Relaxed crystal structures

CdTi3N2 (P63/mmc), relaxed in LDA:
{"group": "P6_3/mmc", "cell": {"a": 3.018, "c": 18.353}, "sites": [["Cd", "2b", 0, 0, 0.25], ["Ti", "2a", 0, 0, 0], ["Ti", "4f", "1/3", "2/3", 0.1205], ["N", "4f", "1/3", "2/3", 0.567]]}

Ti3TaN2 (P21/m), relaxed in r2SCAN:
{"group": "P2_1/m", "cell": {"a": 5.184, "b": 6.011, "c": 4.808, "beta": 91.04}, "sites": [["Ti", "4f", 0.3329, 0, 0.2631], ["Ti", "2e", 0.1703, 0.25, 0.7544], ["Ta", "2e", 0.8303, 0.25, 0.2409], ["N", "2a", 0, 0, 0], ["N", "2e", 0.4992, 0.25, 0.5015]]}

Ti4InN (Cmcm), relaxed in r2SCAN:
{"group": "Cmcm", "cell": {"a": 4.417, "b": 14.23, "c": 5.828}, "sites": [["Ti", "4a", 0, 0, 0], ["Ti", "4c", 0, 0.395, 0.25], ["Ti", "8f", 0, 0.2013, 0.5042], ["In", "4c", 0, 0.608, 0.25], ["N", "4c", 0, 0.8997, 0.25]]}

Ti4InN (C2/m), relaxed in r2SCAN:
{"group": "C2/m", "cell": {"a": 10.059, "b": 3.083, "c": 7.149, "beta": 123.31}, "sites": [["Ti", "4i", 0.2139, 0, 0.3083], ["Ti", "4i", 0.4199, 0, 0.1064], ["In", "2c", 0, 0, 0.5], ["N", "2a", 0, 0, 0]]}
